Relaxed structures from a DFT study of Ta(NMe2)5 adsorbed on Si(100)-(2×1), with one NH2 and one H on each dimer, and every NH2 on the same side of the row

They can include metastable forms and reference structures, such as a clean host or a free molecule. Learned potentials proposed many of the starting structures, and made any amorphous part.

A slab (C10H58N9Si56Ta), relaxed in r2SCAN+rVV10 with the first 32 atoms held:
134
Lattice="10.8715 0 0 0 10.8715 0 0 0 35" pbc="T T F"
H 0.806 0.806 5.006
H 6.239 0.804 5
H 1.912 1.912 5.006
H 7.35 1.914 5
H 3.524 3.524 5.006
H 8.957 3.522 5
H 4.63 4.63 5.006
H 10.068 4.632 5
H 0.804 6.239 5
H 6.242 6.242 5.006
H 7.348 7.348 5.006
H 1.914 7.35 5
H 3.522 8.957 5
H 8.959 8.959 5.006
H 4.632 10.068 5
H 10.066 10.066 5.006
Si 0 0 5.928
Si 5.436 0 5.928
Si 2.718 2.718 5.928
Si 8.154 2.718 5.928
Si 0 5.436 5.928
Si 5.436 5.436 5.928
Si 2.718 8.154 5.928
Si 8.154 8.154 5.928
Si 4.077 1.359 7.287
Si 9.513 1.359 7.287
Si 1.359 4.077 7.287
Si 6.795 4.077 7.287
Si 4.077 6.795 7.287
Si 9.513 6.795 7.287
Si 1.359 9.513 7.287
Si 6.795 9.513 7.287
Si 8.13 0.024 8.647
Si 5.46 2.694 8.641
Si 10.847 2.743 8.645
Si 8.177 5.414 8.643
Si 2.693 5.459 8.645
Si 0.02 8.132 8.642
Si 5.415 8.177 8.645
Si 2.741 10.85 8.642
Si 1.36 1.36 9.918
Si 4.079 4.074 9.914
Si 6.799 6.796 9.921
Si 9.512 9.511 9.922
Si 6.795 1.364 10.085
Si 9.508 4.077 10.086
Si 1.35 6.794 10.08
Si 4.079 9.518 10.08
Si 0.003 -0.001 11.234
Si 2.725 2.715 11.234
Si 5.445 5.425 11.229
Si 8.161 8.148 11.247
Si 5.444 -0.001 11.484
Si 8.155 2.717 11.491
Si 10.868 5.432 11.486
Si 2.719 8.15 11.466
Si 9.602 1.292 12.728
Si 4.01 1.433 12.729
Si 1.449 4.011 12.717
Si 6.722 4.155 12.741
Si 4.161 6.724 12.696
Si 9.434 6.859 12.749
Si 6.889 9.451 12.73
Si 1.291 9.581 12.714
Si 2.213 0.5 13.931
Si 4.917 3.235 13.95
Si 10.374 8.661 13.94
Si 0.53 2.23 13.955
Si 3.227 4.967 13.959
Si 7.619 5.96 13.968
Si 5.911 7.693 13.953
Si 8.682 10.388 13.98
H 2.585 0.124 15.333
H 10.791 8.297 15.332
H 5.29 2.853 15.351
H 7.994 5.562 15.364
N 5.459 8.246 15.542
N 8.393 0.03 15.617
N 0.242 2.729 15.6
N 2.897 5.512 15.583
H 5.165 9.211 15.611
H 7.903 0.905 15.746
H 10.623 3.608 15.716
H 2.307 6.333 15.656
H 4.815 7.657 16.057
H 10.687 2.035 16.202
H 2.549 4.811 16.227
H 8.037 10.214 16.27
H 8.176 7.954 16.558
H 8.556 2.801 16.716
H 7.097 3.669 17.203
H 9.607 7.108 17.159
H 5.159 4.91 17.276
H 6.003 6.462 17.393
C 8.818 7.805 17.443
C 7.883 3.007 17.564
H 0.719 5.911 17.551
H 9.288 8.773 17.677
H 7.427 2.045 17.85
H 10.862 4.31 17.785
C 5.465 5.711 17.967
H 6.393 8.544 18.14
C 0.406 5.168 18.306
H 4.532 6.154 18.352
H 10.275 2.306 18.48
N 8.057 7.299 18.563
N 8.594 3.6 18.676
H 1.325 4.846 18.823
H 5.375 3.294 18.995
N 6.299 5.203 19.031
C 7.052 8.259 18.974
H 0.314 7.662 19.14
C 9.552 2.666 19.229
N 10.315 5.729 19.22
H 7.53 9.179 19.344
Ta 8.288 5.473 19.397
H 9.04 1.777 19.628
C 5.626 4.102 19.699
H 6.429 7.855 19.773
C 0.016 6.896 19.872
H 10.122 3.124 20.038
H 4.682 4.439 20.151
H 0.917 6.623 20.441
H 6.25 3.679 20.489
H 10.175 7.351 20.561
N 8.183 5.524 21.38
H 6.212 6.247 21.471
H 10.134 4.814 21.704
C 7.032 5.984 22.138
C 9.252 5.106 22.271
H 7.286 6.865 22.744
H 6.679 5.204 22.826
H 8.937 4.255 22.891
H 9.535 5.92 22.952

A slab (C10H58N9Si56Ta), relaxed in r2SCAN+rVV10 with the first 32 atoms held:
134
Lattice="10.8715 0 0 0 10.8715 0 0 0 35" pbc="T T F"
H 0.806 0.806 5.006
H 6.239 0.804 5
H 1.912 1.912 5.006
H 7.35 1.914 5
H 3.524 3.524 5.006
H 8.957 3.522 5
H 4.63 4.63 5.006
H 10.068 4.632 5
H 0.804 6.239 5
H 6.242 6.242 5.006
H 7.348 7.348 5.006
H 1.914 7.35 5
H 3.522 8.957 5
H 8.959 8.959 5.006
H 4.632 10.068 5
H 10.066 10.066 5.006
Si 0 0 5.928
Si 5.436 0 5.928
Si 2.718 2.718 5.928
Si 8.154 2.718 5.928
Si 0 5.436 5.928
Si 5.436 5.436 5.928
Si 2.718 8.154 5.928
Si 8.154 8.154 5.928
Si 4.077 1.359 7.287
Si 9.513 1.359 7.287
Si 1.359 4.077 7.287
Si 6.795 4.077 7.287
Si 4.077 6.795 7.287
Si 9.513 6.795 7.287
Si 1.359 9.513 7.287
Si 6.795 9.513 7.287
Si 8.13 0.024 8.64
Si 5.453 2.701 8.644
Si 10.851 2.74 8.648
Si 8.171 5.417 8.646
Si 2.696 5.458 8.644
Si 0.03 8.125 8.639
Si 5.409 8.181 8.648
Si 2.742 10.847 8.645
Si 1.366 1.357 9.923
Si 4.073 4.082 9.93
Si 6.784 6.795 9.926
Si 9.517 9.506 9.902
Si 6.788 1.359 10.073
Si 9.514 4.083 10.082
Si 1.368 6.796 10.084
Si 4.072 9.513 10.094
Si 2.729 2.708 11.25
Si 8.166 8.15 11.221
Si 0.012 10.848 11.221
Si 5.424 5.443 11.259
Si 5.437 0.005 11.485
Si 8.146 2.718 11.463
Si 0.015 5.434 11.481
Si 2.725 8.142 11.502
Si 9.589 1.279 12.672
Si 1.444 3.998 12.732
Si 6.723 4.148 12.722
Si 9.45 6.868 12.712
Si 6.892 9.45 12.701
Si 1.29 9.582 12.736
Si 4.014 1.438 12.754
Si 4.167 6.737 12.781
Si 2.194 0.522 13.936
Si 0.453 2.222 13.941
Si 7.675 5.926 13.926
Si 10.346 8.669 13.935
Si 8.665 10.401 13.949
Si 4.939 3.246 13.973
Si 3.201 4.952 14
Si 6.015 7.67 13.964
H 2.558 0.144 15.336
H 5.398 2.868 15.344
H 8.063 5.554 15.32
H 10.681 8.282 15.341
N 10.653 2.661 15.475
H 2.241 6.435 15.519
N 8.356 0.071 15.582
N 2.543 5.467 15.599
N 5.833 8.195 15.609
H 7.737 0.869 15.667
H 1.681 4.957 15.792
H 5.36 9.078 15.752
H 10.052 1.958 15.894
H 2.534 3.042 16.087
H 3.405 7.896 16.11
H 1.857 8.768 16.133
H 0.374 3.069 16.187
H 8.045 10.225 16.227
H 5.46 7.518 16.267
H 3.804 1.96 16.636
C 2.666 8.362 16.761
H 9.939 4.891 16.904
C 2.983 2.605 16.98
H 10.831 6.424 16.955
H 5.731 4.591 17.237
H 3.154 9.236 17.226
H 6.684 6.091 17.265
H 2.231 1.936 17.433
C 10.537 5.556 17.545
C 5.976 5.47 17.832
N 2.175 7.443 17.757
N 3.444 3.606 17.905
H 0.407 8.589 17.99
H 10.709 2.986 18.14
N 0.832 4.873 18.077
Ta 2.81 5.537 18.204
N 4.772 6.207 18.176
H 5.782 8.084 18.193
H 9.864 5.904 18.347
H 5.143 2.452 18.421
C 1.21 8.135 18.591
H 6.522 5.139 18.733
C 0.398 3.679 18.785
C 5.143 7.456 18.829
C 4.291 2.966 18.895
H 4.255 8.022 19.107
H 1.251 3.148 19.209
H 1.692 8.952 19.152
H 0.748 7.463 19.311
H 3.733 2.207 19.465
H 4.694 3.684 19.605
H 10.585 3.931 19.61
H 5.725 7.267 19.744
N 2.73 5.599 20.204
H 0.632 5.691 20.39
H 4.809 5.531 20.559
C 1.522 5.657 21.01
C 3.872 5.598 21.104
H 1.448 4.784 21.674
H 3.893 6.512 21.714
H 1.532 6.55 21.651
H 3.813 4.748 21.798

A slab (C10H58N9Si56Ta), relaxed in r2SCAN+rVV10 with the first 32 atoms held:
134
Lattice="10.8715 0 0 0 10.8715 0 0 0 35" pbc="T T F"
H 0.806 0.806 5.006
H 6.239 0.804 5
H 1.912 1.912 5.006
H 7.35 1.914 5
H 3.524 3.524 5.006
H 8.957 3.522 5
H 4.63 4.63 5.006
H 10.068 4.632 5
H 0.804 6.239 5
H 6.242 6.242 5.006
H 7.348 7.348 5.006
H 1.914 7.35 5
H 3.522 8.957 5
H 8.959 8.959 5.006
H 4.632 10.068 5
H 10.066 10.066 5.006
Si 0 0 5.928
Si 5.436 0 5.928
Si 2.718 2.718 5.928
Si 8.154 2.718 5.928
Si 0 5.436 5.928
Si 5.436 5.436 5.928
Si 2.718 8.154 5.928
Si 8.154 8.154 5.928
Si 4.077 1.359 7.287
Si 9.513 1.359 7.287
Si 1.359 4.077 7.287
Si 6.795 4.077 7.287
Si 4.077 6.795 7.287
Si 9.513 6.795 7.287
Si 1.359 9.513 7.287
Si 6.795 9.513 7.287
Si 8.132 0.026 8.642
Si 5.458 2.705 8.646
Si 10.848 2.74 8.642
Si 8.163 5.417 8.646
Si 2.699 5.462 8.646
Si 0.033 8.13 8.641
Si 5.408 8.176 8.648
Si 2.741 10.839 8.64
Si 1.357 1.345 9.907
Si 4.086 4.094 9.932
Si 6.773 6.788 9.935
Si 9.524 9.516 9.906
Si 6.791 1.362 10.076
Si 9.507 4.08 10.072
Si 1.376 6.806 10.088
Si 4.067 9.503 10.09
Si 2.734 2.693 11.204
Si 8.168 8.148 11.205
Si 0.007 10.864 11.242
Si 5.413 5.454 11.301
Si 8.153 2.719 11.473
Si 0.01 5.435 11.454
Si 2.731 8.146 11.527
Si 5.434 10.866 11.467
Si 9.592 1.296 12.714
Si 4.014 1.433 12.719
Si 1.446 3.986 12.656
Si 6.726 4.138 12.743
Si 9.459 6.873 12.694
Si 6.894 9.445 12.676
Si 1.284 9.587 12.753
Si 4.148 6.739 12.85
Si 2.208 0.533 13.938
Si 0.509 2.248 13.937
Si 4.914 3.232 13.946
Si 7.687 5.937 13.916
Si 10.333 8.671 13.935
Si 8.651 10.396 13.945
Si 3.144 4.912 13.989
Si 6.028 7.693 13.989
H 2.596 0.205 15.346
H 5.286 2.817 15.341
H 8.127 5.571 15.303
H 10.638 8.286 15.345
N 2.384 5.184 15.508
N 8.316 0.011 15.588
N 0.185 2.792 15.575
H 10.413 3.574 15.637
H 2.123 7.725 15.617
N 5.956 8.331 15.606
H 7.827 0.891 15.7
H 5.55 9.254 15.7
H 1.796 4.439 15.867
H 10.731 2.067 16.205
H 2.679 5.829 16.23
H 7.86 10.176 16.154
H 3.523 8.593 16.272
H 6.069 5.505 16.353
H 5.655 7.755 16.389
C 2.506 8.275 16.487
H 1.879 9.171 16.584
H 4.423 5.196 16.91
H 0.629 6.518 17.135
C 5.444 5.361 17.245
H 5.796 4.443 17.736
H 7.544 6.991 17.656
N 2.449 7.453 17.692
H 5.443 10.757 17.728
H 3.049 0.144 17.854
C 1.051 7.134 17.943
H 0.444 8.053 17.976
N 5.545 6.502 18.142
H 3.048 4.658 18.418
C 6.939 6.707 18.527
H 6.245 9.395 18.524
C 5.418 10.101 18.613
N 4.145 9.417 18.691
C 3.054 10.364 18.74
H 2.094 9.847 18.79
H 7.362 5.781 18.94
H 0.93 6.612 18.888
Ta 4.021 7.424 19.039
H 1.534 4.607 19.323
H 7.024 7.485 19.284
C 2.622 4.748 19.418
H 5.614 10.74 19.488
H 3.128 0.153 19.619
H 3.004 3.913 20.023
N 2.965 6.016 20.031
N 4.894 7.853 20.829
H 5.495 5.842 21.018
H 4.378 9.866 21.105
H 1.22 6.166 21.218
C 2.317 6.153 21.315
C 5.473 6.764 21.599
C 4.863 9.051 21.637
H 2.622 7.079 21.804
H 6.503 7.008 21.894
H 5.876 9.372 21.921
H 2.566 5.312 21.978
H 4.91 6.569 22.523
H 4.313 8.884 22.577

A slab (C10H58N9Si56Ta), relaxed in r2SCAN+rVV10 with the first 32 atoms held:
134
Lattice="10.8715 0 0 0 10.8715 0 0 0 35" pbc="T T F"
H 0.806 0.806 5.006
H 6.239 0.804 5
H 1.912 1.912 5.006
H 7.35 1.914 5
H 3.524 3.524 5.006
H 8.957 3.522 5
H 4.63 4.63 5.006
H 10.068 4.632 5
H 0.804 6.239 5
H 6.242 6.242 5.006
H 7.348 7.348 5.006
H 1.914 7.35 5
H 3.522 8.957 5
H 8.959 8.959 5.006
H 4.632 10.068 5
H 10.066 10.066 5.006
Si 0 0 5.928
Si 5.436 0 5.928
Si 2.718 2.718 5.928
Si 8.154 2.718 5.928
Si 0 5.436 5.928
Si 5.436 5.436 5.928
Si 2.718 8.154 5.928
Si 8.154 8.154 5.928
Si 4.077 1.359 7.287
Si 9.513 1.359 7.287
Si 1.359 4.077 7.287
Si 6.795 4.077 7.287
Si 4.077 6.795 7.287
Si 9.513 6.795 7.287
Si 1.359 9.513 7.287
Si 6.795 9.513 7.287
Si 8.131 0.024 8.646
Si 5.459 2.696 8.643
Si 10.849 2.741 8.646
Si 8.177 5.41 8.64
Si 2.695 5.46 8.645
Si 0.023 8.133 8.643
Si 5.412 8.178 8.645
Si 2.738 10.849 8.642
Si 1.357 1.356 9.922
Si 4.079 4.078 9.919
Si 6.796 6.79 9.914
Si 9.515 9.514 9.921
Si 6.795 1.362 10.083
Si 9.51 4.077 10.084
Si 1.357 6.797 10.084
Si 4.072 9.515 10.081
Si 0 0 11.247
Si 2.726 2.71 11.232
Si 5.442 5.434 11.237
Si 8.161 8.141 11.228
Si 8.158 2.714 11.487
Si 0.004 5.431 11.48
Si 2.719 8.153 11.485
Si 5.436 10.869 11.477
Si 9.6 1.297 12.742
Si 4.009 1.432 12.731
Si 1.452 4.006 12.711
Si 6.723 4.148 12.73
Si 4.17 6.734 12.723
Si 9.445 6.866 12.73
Si 6.882 9.44 12.701
Si 1.287 9.586 12.737
Si 2.21 0.514 13.948
Si 4.924 3.233 13.947
Si 7.644 5.946 13.941
Si 10.355 8.668 13.948
Si 0.52 2.249 13.978
Si 3.225 4.963 13.956
Si 5.959 7.677 13.964
Si 8.65 10.384 13.956
H 2.613 0.122 15.338
H 5.322 2.849 15.34
H 8.018 5.578 15.345
H 10.727 8.291 15.351
N 0.189 2.81 15.595
H 10.592 3.706 15.649
N 2.848 5.493 15.573
H 2.417 6.407 15.645
N 5.663 8.187 15.608
N 8.248 10.845 15.589
H 7.716 0.83 15.685
H 5.125 9.038 15.718
H 2.315 4.835 16.131
H 7.797 10.121 16.138
H 10.582 2.165 16.217
H 5.287 7.481 16.23
H 8.232 2.779 16.607
H 3.375 3.275 16.945
H 2.36 1.854 17.215
H 9.011 4.236 17.238
H 0.917 10.672 17.151
H 10.141 0.428 17.35
H 10.444 6.206 17.349
C 8.463 3.34 17.528
H 1.208 5.578 17.647
C 2.935 2.629 17.717
C 0.132 0.038 17.887
H 7.497 3.654 17.952
H 8.048 0.809 18.141
C 0.303 5.935 18.13
H 3.784 2.162 18.241
H 10.707 9.951 18.343
N 9.223 2.551 18.473
H 3.335 5.108 18.489
N 2.106 3.382 18.639
H 0.542 6.866 18.667
H 2.528 0.054 18.894
N 0.613 0.969 18.883
C 8.408 1.451 18.958
N 10.652 4.927 19.023
H 8.713 5.794 18.978
Ta 0.211 2.939 19.235
C 2.891 4.443 19.246
H 7.521 1.834 19.485
C 1.74 0.376 19.589
H 8.969 0.821 19.648
C 9.47 5.445 19.695
H 3.724 4.023 19.83
H 2.282 5.052 19.913
H 1.42 10.357 20.149
H 2.18 1.083 20.294
H 9.011 4.682 20.325
H 9.731 6.305 20.329
N 0.14 2.869 21.217
H 10.481 0.838 21.345
H 0.668 4.881 21.518
C 10.652 1.695 21.994
C 0.437 3.988 22.095
H 9.741 1.877 22.579
H 0.58 1.435 22.702
H 1.293 3.761 22.744
H 10.452 4.212 22.746
